Relaxed structures from a DFT study of these cases:
- a Si dangling bond (backed by three Si) with added H near the interface of HfO2/SiO2 on Si(001) (model 2)
- a Si dangling bond (backed by three Si) near the interface of HfO2/SiO2 on Si(001) (model 2)

They can include metastable forms and reference structures, such as a clean host or a free molecule. Learned potentials proposed many of the starting structures, and made any amorphous part.

A periodic cell (H5Hf33O130Si122, charge +1), relaxed in r2SCAN:
290
Lattice="10.8885 0 0 0 10.8885 0 -0.2638 -0.329 39.0348" pbc="T T T"
O 7.968 7.979 0.17
O 2.749 8.071 0.24
O 2.672 2.574 0.332
Si 9.03 9.178 0.52
Si 7.358 1.629 0.603
Si 1.66 6.891 0.554
Si 6.847 6.88 0.637
Si 1.577 1.422 0.699
Si 8.977 3.44 0.682
Si 3.853 9.195 0.702
Si 3.75 3.715 0.764
Si 10.785 8.024 1.695
Si 5.468 2.526 1.823
Si 10.775 2.533 1.921
Si 8.031 5.236 1.873
Si 2.622 5.313 2.036
Si 5.381 8.038 2.041
Si 2.678 10.731 2.006
Si 8.097 10.758 2.007
Si 9.467 6.641 3.159
Si 1.225 9.338 3.225
Si 4.096 1.209 3.282
Si 1.21 3.94 3.307
Si 6.7 3.918 3.29
Si 9.525 1.146 3.351
Si 4.037 6.631 3.357
Si 6.7 9.441 3.367
Si 8.098 2.543 4.621
Si 2.665 2.577 4.605
Si 10.764 5.316 4.638
Si 2.628 8.016 4.612
Si 8.118 8.006 4.588
Si 5.368 5.253 4.695
Si 10.849 10.679 4.693
Si 5.35 10.759 4.737
Si 1.329 1.193 5.992
Si 6.746 1.224 6.04
Si 3.995 3.913 6.039
Si 9.439 3.911 5.991
Si 1.302 6.638 5.972
Si 6.744 6.662 5.981
Si 9.443 9.343 6.02
Si 3.962 9.368 6.027
Si 10.831 2.553 7.339
Si 8.038 5.246 7.338
Si -0.013 8.02 7.333
Si 5.381 2.574 7.4
Si 2.636 5.294 7.377
Si 5.345 7.988 7.355
Si 2.636 10.736 7.404
Si 8.098 10.734 7.383
Si 9.662 6.421 8.52
Si 4.014 1.208 8.739
Si 9.456 1.223 8.728
Si 1.304 3.897 8.723
Si 6.665 9.4 8.707
Si 6.722 3.943 8.789
Si 3.984 6.658 8.758
Si 1.274 9.37 8.774
H 8.917 7.419 9.505
Si 2.671 2.57 10.084
Si 8.133 2.602 10.12
Si -0.05 5.216 10.127
Si 5.335 5.303 10.129
Si 2.642 8.029 10.146
Si 5.34 10.74 10.107
Si 10.754 10.716 10.098
Si 7.846 8.225 10.348
Si 1.259 1.208 11.369
Si 6.75 1.211 11.404
Si 3.998 3.927 11.494
Si 1.224 6.661 11.46
Si 4.006 9.404 11.519
Si 9.455 3.959 11.564
Si 6.665 6.628 11.565
Si 9.41 9.437 11.588
Si 2.577 -0.084 12.777
Si 0.012 2.544 12.812
Si 5.429 2.534 12.779
Si 2.585 5.303 12.804
Si 8.013 -0.071 12.9
Si 10.729 7.968 12.882
Si 5.381 8.074 12.92
Si 8.053 5.319 12.957
Si 3.959 1.284 14.11
Si 3.968 6.651 14.137
Si 1.252 9.393 14.11
Si 9.493 1.241 14.16
Si 1.356 3.871 14.239
Si 6.714 3.843 14.266
Si 9.339 6.725 14.391
Si 6.653 9.518 14.356
Si 4.944 4.927 15.349
Si 10.539 4.96 15.402
Si 2.781 8.207 15.413
Si 3.374 3.144 15.456
Si 10.648 10.573 15.465
Si 8.368 2.707 15.587
Si 4.862 10.581 15.574
Si 8.27 8.498 15.73
O 9.405 3.917 15.945
O 3.858 9.332 15.917
O 9.525 9.505 16.024
H 0.424 0.311 16.639
O 0.503 5.362 16.7
O 2.049 7.542 16.693
H 5.251 5.28 16.763
O 5.034 0.445 17.009
O 8.03 1.92 16.963
O 3.773 2.743 17.019
O 7.547 8.35 17.198
Si 1.181 6.505 17.569
Si 4.628 1.72 17.95
O -0.031 7.325 18.236
O 7.531 -0.152 18.51
Si 7.589 1.485 18.475
O 6.069 2.107 18.622
O 2.148 5.665 18.558
Si 7.569 9.125 18.643
O 3.877 7.485 19.107
O 3.57 1.52 19.181
O 8.91 8.667 19.42
O 4.199 10.011 19.433
O 6.328 8.537 19.528
O 8.64 2.049 19.565
Si 10.327 7.91 19.642
Si 3.078 6.223 19.747
Si 4.755 8.578 19.915
Si 3.628 0.356 20.279
O 4.2 5.208 20.265
O 0.587 8.776 20.302
O 10.453 3.837 20.579
O 9.931 6.616 20.601
Si 9.643 2.429 20.831
O 6.803 5.808 20.811
O 2.022 6.585 20.947
O 2.214 -0.106 20.966
O 10.727 1.18 21.012
Si 5.425 5.139 21.322
O 4.565 0.721 21.527
O 4.254 8.405 21.463
O 5.558 3.585 21.701
O 6.969 10.483 21.718
Hf 8.262 6.706 21.781
Hf 1.943 8.532 21.766
Si 1.004 0.566 21.943
Hf 0.254 5.259 21.859
O 8.762 2.477 22.198
O 9.112 8.654 22.229
Si 5.695 0.244 22.539
O 6.832 7.989 22.68
Si 7.721 9.389 22.669
O 0.657 10.037 22.706
O 5.083 5.795 22.823
O 1.67 1.593 22.948
O 9.227 5.449 22.881
O 0.567 7.386 23.001
O 0.017 3.704 23.061
O 2.043 5.048 23.15
O 6.11 1.512 23.47
Hf 5.417 3.523 23.643
O 2.922 8.224 23.566
Hf 4.926 7.74 23.66
O 5.409 10.013 23.712
Hf 9.136 3.351 23.945
O 8.188 10.112 24.04
Hf 1.638 3.211 24.141
Hf 10.359 8.899 24.071
O 3.691 2.784 24.322
O 7.211 4.005 24.287
Hf 1.955 6.587 24.501
O 8.941 7.756 25.005
Hf 6.713 0.382 25.236
O -0.109 2.433 25.225
O 3.819 6.548 25.194
O 8.281 1.873 25.28
O 6.152 7.508 25.313
O 0.638 5.242 25.357
O 0.101 10.283 25.438
O 0.652 7.851 25.646
O 5.219 4.342 25.869
O 9.102 4.492 25.939
Hf 9.963 6.355 26.137
O 5.844 1.93 26.154
O 2.069 3.374 26.157
Hf 9.82 0.848 26.295
Hf 3.92 2.679 26.434
Hf 7.18 3.591 26.407
Hf 7.476 8.55 26.506
O 5.737 10.014 26.457
O 8.235 10.471 26.537
Hf 5.164 6.255 26.767
Hf 0.24 3.726 27.038
O 3.31 0.883 27.193
Hf 1.233 9.464 27.18
O 3.106 8.715 27.291
O 6.852 5.225 27.539
O 8.945 7.536 27.513
O 9.734 2.343 27.69
O 0.056 0.063 27.9
O -0.148 5.575 27.877
O 6.22 7.75 27.88
Hf 4.523 10.059 28.147
O 3.815 6.098 28.246
O 7.248 2.786 28.309
O 3.863 3.373 28.341
O 1.123 2.698 28.525
O 0.753 8.065 28.513
O 6.468 10.059 29.105
Hf 2.834 1.714 29.15
Hf 2.729 7.606 29.244
O 2.36 10.221 29.178
Hf 9.928 7.123 29.31
O 4.642 0.82 29.372
Hf 10.481 1.382 29.449
Hf 7.17 4.479 29.531
O 8.608 0.716 29.613
Hf 6.612 1.253 29.561
O 8.884 5.426 29.746
O 4.415 8.564 29.677
Hf 6.364 8.068 29.938
Hf 4.106 4.654 30.003
O 5.901 5.978 30.002
O 8.509 8.37 30.11
O 5.669 3.153 30.27
O 1.424 1.235 30.515
O 2.693 5.949 30.511
O 2.905 3.161 30.821
O 10.489 10.409 30.787
O 10.464 2.845 31.039
O -0.164 6.44 31.017
O 1.863 8.202 31.052
Hf 1.621 10.171 31.174
Hf 8.511 10.271 31.223
O 7.848 3.804 31.383
O 7.027 1.088 31.499
Hf 9.695 4.714 31.576
O 6.743 9.201 31.684
Hf 1.361 2.7 32.021
O 3.371 10.41 32.043
O 4.929 4.683 32.148
Hf 1.561 6.516 32.24
Hf 6.157 2.837 32.321
O 0.807 4.573 32.487
O 5.416 7.372 32.55
O 1.103 0.707 32.908
O 4.735 1.574 32.937
Si 4.752 5.975 33.139
Si 6.172 8.703 33.126
O 8.858 10.318 33.201
Si 4.186 0.111 33.294
O 9.01 5.394 33.288
O 3.194 6.25 33.357
O 0.589 7.61 33.578
O 5.256 9.866 33.772
O 6.616 3.323 34.175
O 7.399 8.407 34.154
Si 1.653 0.896 34.416
O 1.585 2.596 34.374
O 5.622 5.757 34.477
O 3.135 0.315 34.56
Si 8.549 9.516 34.568
Si 9.254 5.153 34.851
O 10.193 3.812 35.005
Si 0.046 7.648 35.079
Si 6.425 4.545 35.185
O 9.909 8.897 35.221
Si 0.809 3.56 35.51
O 10.066 6.359 35.529
O 0.73 0.387 35.63
O 1.651 4.894 35.736
O 7.891 5 35.699
O 7.902 10.395 35.795
O 1.347 7.553 36.091
O 5.508 4.247 36.489
Si 1.945 6.17 36.705
O 0.744 2.663 36.859
O 3.562 6.187 36.905
Si 0.224 1.13 36.983
O 9.512 1.097 37.102
Si 8.346 -0.02 37.263
Si 4.696 5.186 37.509
O 7.111 0.667 38.096
O 1.169 5.877 38.125
O 8.992 9.65 38.151
O 0.85 0.446 38.307
H 9.093 3.51 38.337
O 5.762 6.064 38.361
O 3.94 4.126 38.45
H 4.216 9.463 38.531

A periodic cell (H5Hf33O130Si122, charge +1), relaxed in r2SCAN:
290
Lattice="10.8885 0 0 0 10.8885 0 -0.2638 -0.329 39.0348" pbc="T T T"
O 7.941 8.008 0.188
O 2.726 8.092 0.238
O 2.658 2.589 0.346
Si 9.013 9.201 0.524
Si 7.348 1.661 0.588
Si 1.64 6.91 0.55
Si 6.825 6.9 0.645
Si 1.56 1.44 0.711
Si 8.971 3.466 0.681
Si 3.83 9.214 0.703
Si 3.734 3.734 0.77
Si 10.769 8.044 1.697
Si 5.456 2.541 1.82
Si 10.757 2.554 1.934
Si 8.019 5.258 1.874
Si 2.594 5.331 2.037
Si 5.353 8.056 2.046
Si 2.66 10.746 2.016
Si 8.088 10.801 1.997
Si 9.453 6.656 3.162
Si 1.204 9.354 3.234
Si 4.078 1.232 3.284
Si 6.698 3.928 3.286
Si 1.188 3.965 3.322
Si 6.67 9.496 3.337
Si 9.507 1.169 3.369
Si 3.994 6.659 3.364
Si 8.124 8.089 4.541
Si 2.646 2.593 4.613
Si 8.076 2.56 4.646
Si 2.584 8.03 4.644
Si 5.312 5.224 4.67
Si 10.752 5.348 4.663
Si 10.831 10.691 4.706
Si 5.328 10.784 4.742
Si 6.524 6.875 5.773
Si 1.322 1.201 6.004
Si 9.464 3.897 6.005
Si 1.26 6.663 6.026
Si 3.92 9.409 6.03
Si 6.731 1.231 6.055
Si 3.963 3.918 6.07
Si 9.436 9.358 6.053
H 7.545 6.185 6.773
Si -0.046 2.545 7.368
Si 5.363 2.569 7.411
Si 2.611 5.306 7.402
Si 10.808 8.001 7.406
Si 5.29 8.058 7.385
Si 8.076 10.74 7.399
Si 2.615 10.753 7.425
Si 8.288 5.082 7.635
Si 9.457 1.211 8.746
Si 6.723 9.354 8.743
Si 4.015 1.196 8.762
Si 1.279 3.921 8.758
Si 6.684 3.905 8.845
Si 3.981 6.653 8.773
Si 9.508 6.662 8.841
Si 1.262 9.37 8.783
Si 2.666 2.574 10.097
Si 8.068 7.996 10.137
Si 5.365 10.707 10.106
Si 10.756 10.703 10.123
Si 8.146 2.581 10.158
Si -0.063 5.254 10.167
Si 5.345 5.32 10.165
Si 2.639 8.028 10.16
Si 1.266 1.2 11.382
Si 6.76 1.175 11.418
Si 4.011 3.914 11.504
Si 1.254 6.644 11.5
Si 6.731 6.656 11.533
Si 4.021 9.391 11.527
Si 9.399 9.352 11.531
Si 9.475 3.955 11.593
Si 2.589 -0.097 12.783
Si 0.025 2.529 12.835
Si 5.442 2.513 12.784
Si 2.616 5.287 12.827
Si 10.743 7.959 12.888
Si 5.419 8.055 12.902
Si 8.038 10.752 12.87
Si 8.051 5.309 12.958
Si 9.495 1.197 14.144
Si 3.968 1.271 14.117
Si 4.012 6.641 14.136
Si 1.265 9.379 14.118
Si 6.725 3.825 14.267
Si 1.373 3.863 14.257
Si 9.348 6.706 14.393
Si 6.666 9.5 14.354
Si 4.965 4.912 15.358
Si 10.542 4.941 15.411
Si 2.803 8.185 15.403
Si 3.39 3.135 15.463
Si 10.657 10.554 15.47
Si 8.374 2.669 15.572
Si 4.874 10.563 15.576
Si 8.281 8.479 15.732
O 9.42 3.872 15.923
O 3.872 9.312 15.924
O 9.537 9.482 16.033
H 0.421 0.304 16.644
O 0.468 5.339 16.736
O 2.065 7.491 16.667
H 5.279 5.258 16.773
O 5.043 0.427 17.014
O 8.038 1.895 16.959
O 3.788 2.731 17.025
O 7.554 8.334 17.201
Si 1.185 6.486 17.566
Si 4.641 1.704 17.952
O -0.002 7.341 18.236
Si 7.6 1.468 18.473
O 7.543 10.721 18.517
O 6.081 2.09 18.625
O 2.151 5.65 18.561
Si 7.575 9.109 18.644
O 3.879 7.475 19.109
O 3.58 1.51 19.183
O 8.911 8.646 19.428
O 4.204 9.999 19.439
O 6.333 8.524 19.531
O 8.651 2.038 19.563
Si 10.339 7.905 19.642
Si 3.08 6.212 19.747
Si 4.76 8.566 19.917
Si 3.635 0.347 20.282
O 4.201 5.198 20.269
O 0.587 8.777 20.315
O 10.462 3.825 20.583
O 9.945 6.606 20.596
Si 9.65 2.417 20.83
O 6.805 5.801 20.809
O 2.025 6.578 20.948
O 2.221 -0.114 20.972
O 10.733 1.169 21.015
Si 5.429 5.129 21.322
O 4.571 0.714 21.531
O 4.26 8.392 21.466
O 5.565 3.576 21.702
O 6.976 10.478 21.725
Hf 8.268 6.703 21.768
Hf 1.951 8.525 21.768
Si 1.011 0.558 21.947
Hf 0.259 5.252 21.857
O 8.769 2.467 22.198
O 9.118 8.649 22.235
Si 5.7 0.237 22.543
O 6.837 7.98 22.678
Si 7.724 9.38 22.674
O 0.666 10.031 22.714
O 5.088 5.783 22.825
O 1.673 1.59 22.95
O 9.225 5.445 22.872
O 0.572 7.379 23.005
O 0.018 3.704 23.069
O 2.047 5.041 23.153
O 6.111 1.506 23.476
Hf 5.418 3.521 23.643
O 2.927 8.216 23.569
Hf 4.931 7.732 23.659
O 5.412 10.005 23.714
Hf 9.135 3.343 23.944
O 8.186 10.099 24.05
Hf 1.64 3.205 24.144
Hf 10.365 8.891 24.071
O 3.695 2.781 24.327
O 7.212 3.999 24.291
Hf 1.959 6.58 24.504
O 8.946 7.748 25.008
Hf 6.712 0.376 25.24
O -0.108 2.426 25.228
O 3.823 6.54 25.197
O 8.281 1.867 25.282
O 6.155 7.501 25.314
O 0.644 5.236 25.363
O 0.101 10.276 25.442
O 0.657 7.845 25.65
O 5.223 4.338 25.875
O 9.105 4.487 25.941
Hf 9.967 6.349 26.14
O 5.847 1.924 26.164
O 2.07 3.365 26.161
Hf 9.821 0.842 26.297
Hf 3.924 2.677 26.437
Hf 7.183 3.586 26.411
Hf 7.481 8.545 26.502
O 5.737 10.008 26.46
O 8.235 10.467 26.543
Hf 5.168 6.251 26.769
Hf 0.24 3.72 27.039
O 3.313 0.88 27.199
Hf 1.231 9.458 27.181
O 3.105 8.714 27.295
O 6.855 5.221 27.543
O 8.948 7.532 27.514
O 9.733 2.337 27.692
O 0.056 0.058 27.904
O -0.148 5.568 27.882
O 6.226 7.747 27.88
Hf 4.523 10.06 28.148
O 7.249 2.784 28.317
O 3.863 3.372 28.345
O 3.817 6.098 28.25
O 1.122 2.694 28.529
O 0.755 8.06 28.517
O 6.469 10.06 29.109
Hf 2.834 1.713 29.154
Hf 2.731 7.606 29.248
O 2.359 10.218 29.185
Hf 9.929 7.118 29.311
O 4.641 0.819 29.379
Hf 10.481 1.379 29.451
Hf 7.169 4.478 29.535
O 8.607 0.716 29.62
Hf 6.61 1.253 29.567
O 4.417 8.563 29.679
O 8.883 5.423 29.751
Hf 6.367 8.067 29.934
Hf 4.105 4.655 30.005
O 5.901 5.978 30.006
O 8.511 8.369 30.11
O 5.667 3.155 30.276
O 1.423 1.234 30.519
O 2.692 5.949 30.515
O 2.903 3.162 30.824
O 10.488 10.407 30.792
O 10.463 2.846 31.041
O -0.165 6.439 31.02
O 1.863 8.2 31.057
Hf 1.62 10.17 31.176
Hf 8.51 10.268 31.223
O 7.845 3.804 31.391
O 7.022 1.088 31.505
Hf 9.693 4.713 31.58
O 6.744 9.194 31.687
Hf 1.359 2.7 32.023
O 3.367 10.41 32.051
O 4.927 4.685 32.155
Hf 1.558 6.516 32.243
Hf 6.154 2.838 32.326
O 0.803 4.572 32.493
O 5.406 7.374 32.564
O 1.1 0.711 32.916
O 4.728 1.579 32.941
Si 4.745 5.975 33.148
Si 6.168 8.705 33.13
O 8.855 10.321 33.201
Si 4.183 0.115 33.299
O 9.005 5.396 33.291
O 3.186 6.246 33.366
O 0.581 7.612 33.578
O 5.258 9.872 33.775
O 6.608 3.322 34.185
O 7.395 8.411 34.161
Si 1.652 0.9 34.422
O 1.584 2.6 34.382
O 5.612 5.756 34.488
O 3.133 0.318 34.568
Si 8.544 9.522 34.568
Si 9.249 5.156 34.854
O 10.189 3.817 35.01
Si 0.038 7.653 35.078
Si 6.42 4.545 35.193
O 9.903 8.904 35.225
Si 0.806 3.566 35.512
O 10.059 6.364 35.532
O 0.729 0.394 35.641
O 1.647 4.901 35.739
O 7.886 5.001 35.704
O 7.897 10.408 35.791
O 1.34 7.562 36.091
O 5.506 4.253 36.504
Si 1.937 6.179 36.704
O 0.74 2.674 36.866
O 3.554 6.199 36.908
Si 0.219 1.141 36.988
O 9.506 1.111 37.104
Si 8.337 -0.003 37.258
Si 4.686 5.197 37.513
O 7.101 0.692 38.086
O 1.158 5.889 38.125
O 8.974 9.665 38.151
O 0.835 0.461 38.32
H 9.099 3.543 38.342
O 5.748 6.078 38.369
O 3.923 4.144 38.456
H 4.199 9.482 38.536

A periodic cell (H5Hf33O130Si122, charge +1), relaxed in r2SCAN:
290
Lattice="10.8885 0 0 0 10.8885 0 -0.2638 -0.329 39.0348" pbc="T T T"
O 7.964 7.975 0.186
O 2.76 8.063 0.24
O 2.665 2.581 0.339
Si 9.031 9.172 0.522
Si 7.353 1.62 0.6
Si 1.669 6.885 0.552
Si 6.842 6.874 0.645
Si 1.577 1.422 0.702
Si 8.978 3.422 0.672
Si 3.872 9.183 0.692
Si 3.749 3.717 0.771
Si 10.79 8.017 1.688
Si 5.468 2.522 1.826
Si 10.772 2.53 1.929
Si 8.027 5.213 1.858
Si 2.622 5.314 2.046
Si 2.703 10.731 1.988
Si 8.098 10.755 2.009
Si 5.378 8.03 2.057
Si 9.481 6.599 3.13
Si 1.258 9.327 3.198
Si 4.102 1.204 3.288
Si 1.211 3.937 3.315
Si 6.7 3.913 3.298
Si 9.509 1.15 3.358
Si 4.03 6.629 3.378
Si 6.707 9.442 3.372
Si 8.094 7.934 4.539
Si 2.668 2.578 4.611
Si 8.106 2.563 4.649
Si 2.613 8.01 4.639
Si 0.021 10.71 4.647
Si 5.368 5.252 4.707
Si 10.766 5.308 4.653
Si 5.346 10.747 4.749
Si 9.674 9.118 5.807
Si 1.338 1.206 6.017
Si 6.674 1.296 6.04
Si 9.424 3.942 6.027
Si 1.279 6.637 6.009
Si 6.744 6.642 6.012
Si 3.951 9.37 6.04
Si 3.969 3.935 6.051
H 8.661 10.046 6.611
Si 10.827 2.578 7.346
Si 5.336 2.62 7.433
Si 2.622 5.304 7.399
Si 8.072 5.292 7.399
Si -0.039 7.954 7.441
Si 5.341 7.998 7.359
Si 2.637 10.741 7.419
Si 7.853 0.073 7.633
Si 4 1.214 8.762
Si 9.483 1.277 8.796
Si 1.263 3.939 8.753
Si 6.717 3.97 8.797
Si 9.418 6.64 8.77
Si 3.985 6.665 8.774
Si 6.648 9.33 8.802
Si 1.269 9.386 8.782
Si 2.647 2.59 10.095
Si 10.773 5.282 10.124
Si 8.073 8.006 10.139
Si 5.325 10.736 10.138
Si 10.752 10.704 10.13
Si 8.118 2.639 10.162
Si 5.343 5.319 10.154
Si 2.63 8.034 10.16
Si 1.255 1.213 11.384
Si 6.752 1.203 11.417
Si 4.002 3.926 11.498
Si 1.22 6.65 11.475
Si 6.716 6.667 11.526
Si 3.994 9.399 11.544
Si 9.388 9.363 11.538
Si 9.464 3.985 11.595
Si 2.568 -0.083 12.794
Si 0.009 2.546 12.828
Si 5.427 2.53 12.787
Si 2.592 5.298 12.808
Si 10.733 7.969 12.887
Si 5.408 8.065 12.9
Si 8.024 10.77 12.866
Si 8.036 5.33 12.962
Si 9.48 1.215 14.14
Si 3.956 1.284 14.12
Si 3.988 6.652 14.121
Si 1.247 9.39 14.125
Si 6.71 3.843 14.27
Si 1.36 3.875 14.25
Si 9.337 6.723 14.395
Si 6.655 9.513 14.35
Si 4.943 4.929 15.352
Si 10.531 4.953 15.408
Si 2.791 8.196 15.401
Si 3.376 3.147 15.463
Si 10.64 10.573 15.47
Si 8.36 2.685 15.572
Si 4.863 10.573 15.574
Si 8.269 8.495 15.73
O 9.407 3.887 15.923
O 3.863 9.321 15.92
O 9.518 9.506 16.037
H 0.406 0.327 16.64
O 0.465 5.345 16.73
O 2.061 7.498 16.667
H 5.249 5.286 16.766
O 5.035 0.437 17.011
O 8.029 1.905 16.957
O 3.779 2.742 17.024
O 7.542 8.343 17.198
Si 1.18 6.491 17.564
Si 4.632 1.714 17.95
O -0.009 7.345 18.232
Si 7.592 1.476 18.47
O 7.534 10.728 18.515
O 6.073 2.099 18.623
O 2.145 5.654 18.559
Si 7.568 9.117 18.642
O 3.875 7.477 19.107
O 3.573 1.514 19.182
O 8.906 8.652 19.423
O 4.197 10.001 19.435
O 6.328 8.53 19.531
O 8.644 2.043 19.56
Si 10.332 7.91 19.639
Si 3.075 6.215 19.745
Si 4.755 8.569 19.915
Si 3.63 0.35 20.279
O 4.195 5.199 20.266
O 0.582 8.779 20.312
O 10.458 3.828 20.58
O 9.939 6.609 20.591
Si 9.645 2.42 20.826
O 6.799 5.802 20.805
O 2.02 6.581 20.945
O 2.216 -0.112 20.969
O 10.727 1.171 21.01
Si 5.424 5.131 21.319
O 4.567 0.714 21.528
O 4.255 8.395 21.464
O 5.56 3.578 21.699
O 6.973 10.48 21.722
Hf 8.263 6.704 21.764
Hf 1.945 8.528 21.766
Si 1.005 0.56 21.943
Hf 0.254 5.254 21.854
O 8.765 2.469 22.195
O 9.113 8.65 22.231
Si 5.696 0.239 22.54
O 6.832 7.981 22.675
Si 7.72 9.381 22.67
O 0.66 10.033 22.711
O 5.083 5.785 22.822
O 1.668 1.592 22.946
O 9.22 5.446 22.868
O 0.568 7.38 23.002
O 0.014 3.707 23.067
O 2.044 5.042 23.15
O 6.108 1.507 23.473
Hf 5.415 3.522 23.64
O 2.923 8.217 23.567
Hf 4.927 7.733 23.656
O 5.41 10.006 23.711
Hf 9.132 3.344 23.941
O 8.183 10.1 24.046
Hf 1.637 3.207 24.141
Hf 10.36 8.891 24.068
O 3.691 2.78 24.323
O 7.209 3.999 24.288
Hf 1.956 6.581 24.5
O 8.943 7.748 25.006
Hf 6.71 0.376 25.236
O -0.111 2.426 25.224
O 3.82 6.54 25.193
O 8.279 1.866 25.279
O 6.152 7.501 25.311
O 0.641 5.236 25.36
O 0.099 10.276 25.439
O 0.653 7.845 25.648
O 5.219 4.336 25.871
O 9.102 4.486 25.938
Hf 9.964 6.348 26.137
O 5.844 1.923 26.16
O 2.067 3.365 26.158
Hf 9.819 0.841 26.294
Hf 3.921 2.675 26.433
Hf 7.18 3.584 26.407
Hf 7.479 8.544 26.5
O 5.735 10.007 26.457
O 8.233 10.466 26.54
Hf 5.165 6.249 26.765
Hf 0.239 3.719 27.037
O 3.311 0.878 27.195
Hf 1.23 9.455 27.177
O 3.104 8.711 27.291
O 6.852 5.219 27.54
O 8.946 7.53 27.512
O 9.733 2.335 27.69
O 0.056 0.055 27.9
O -0.15 5.567 27.878
O 6.224 7.744 27.877
Hf 4.522 10.057 28.146
O 3.816 6.095 28.247
O 7.249 2.781 28.312
O 3.862 3.37 28.341
O 1.121 2.692 28.526
O 0.754 8.058 28.514
O 6.468 10.055 29.105
Hf 2.833 1.71 29.15
Hf 2.73 7.603 29.244
O 2.36 10.214 29.181
Hf 9.928 7.115 29.308
O 4.641 0.816 29.374
Hf 10.481 1.375 29.448
Hf 7.169 4.473 29.531
O 8.607 0.71 29.616
Hf 6.611 1.248 29.562
O 8.883 5.42 29.748
O 4.417 8.559 29.675
Hf 6.367 8.063 29.931
Hf 4.106 4.65 30.003
O 5.901 5.974 30.003
O 8.511 8.365 30.108
O 5.668 3.149 30.272
O 1.424 1.229 30.515
O 2.693 5.945 30.511
O 2.904 3.158 30.822
O 10.488 10.403 30.789
O 10.463 2.84 31.038
O -0.165 6.434 31.017
O 1.863 8.196 31.054
Hf 1.621 10.165 31.172
Hf 8.511 10.263 31.221
O 7.846 3.799 31.386
O 7.023 1.083 31.501
Hf 9.694 4.708 31.576
O 6.743 9.189 31.684
Hf 1.36 2.694 32.02
O 3.37 10.404 32.046
O 4.929 4.678 32.151
Hf 1.56 6.51 32.239
Hf 6.155 2.832 32.322
O 0.804 4.566 32.489
O 5.407 7.367 32.561
O 1.102 0.702 32.91
O 4.731 1.572 32.94
Si 4.746 5.968 33.145
Si 6.17 8.697 33.126
O 8.857 10.311 33.201
Si 4.185 0.107 33.296
O 9.009 5.39 33.288
O 3.187 6.239 33.362
O 0.587 7.604 33.578
O 5.259 9.864 33.773
O 6.614 3.316 34.18
O 7.397 8.4 34.156
Si 1.652 0.89 34.416
O 1.584 2.59 34.378
O 5.613 5.747 34.485
O 3.134 0.309 34.563
Si 8.547 9.508 34.566
Si 9.253 5.148 34.851
O 10.19 3.806 35.006
Si 0.045 7.641 35.078
Si 6.424 4.537 35.189
O 9.907 8.891 35.223
Si 0.806 3.554 35.509
O 10.066 6.352 35.531
O 0.729 0.381 35.633
O 1.65 4.886 35.738
O 7.89 4.996 35.7
O 7.9 10.387 35.794
O 1.346 7.547 36.092
O 5.515 4.242 36.501
Si 1.945 6.163 36.702
O 0.737 2.659 36.861
O 3.562 6.181 36.903
Si 0.221 1.125 36.983
O 9.509 1.087 37.107
Si 8.343 -0.03 37.262
Si 4.696 5.184 37.512
O 7.106 0.652 38.097
O 1.175 5.87 38.126
O 8.988 9.64 38.152
O 0.848 0.446 38.311
H 9.098 3.492 38.329
O 5.753 6.072 38.367
O 3.941 4.128 38.459
H 4.245 9.434 38.518
